Relaxed crystal structures

Pd4Au3 (R-3m), relaxed in PBEsol:
{"group": "R-3m", "cell": {"a": 2.804, "c": 48.185}, "sites": [["Au", "3a", 0, 0, 0], ["Au", "6c", 0, 0, 0.2827], ["Pd", "6c", 0, 0, 0.1438], ["Pd", "6c", 0, 0, 0.4315]]}

Pd4Au3 (Immm), relaxed in PBEsol:
{"group": "Immm", "cell": {"a": 2.808, "b": 3.927, "c": 19.746}, "sites": [["Pd", "4i", 0, 0, 0.2848], ["Pd", "4i", 0, 0, 0.4281], ["Au", "2a", 0, 0, 0], ["Au", "4i", 0, 0, 0.1442]]}

Ti3Pd4 (R-3), relaxed in r2SCAN:
{"group": "R-3", "cell": {"a": 11.82, "c": 5.393}, "sites": [["Pd", "3a", 0, 0, 0], ["Pd", "3b", 0, 0, 0.5], ["Pd", "18f", 0.0524, 0.2628, 0.1991], ["Ti", "18f", 0.0451, 0.2217, 0.7124]]}

Co3Pd4 (R-3m), relaxed in PBEsol:
{"group": "R-3m", "cell": {"a": 2.649, "c": 44.828}, "sites": [["Co", "3a", 0, 0, 0], ["Co", "6c", 0, 0, 0.291], ["Pd", "6c", 0, 0, 0.1408], ["Pd", "6c", 0, 0, 0.4222]]}

Co3Pd4 (C2/m), relaxed in PBEsol:
{"group": "C2/m", "cell": {"a": 8.389, "b": 3.694, "c": 5.941, "beta": 98.43}, "sites": [["Co", "2a", 0, 0, 0], ["Co", "4i", 0.1458, 0, 0.4285], ["Pd", "4i", 0.2901, 0, 0.8504], ["Pd", "4i", 0.4289, 0, 0.2911]]}
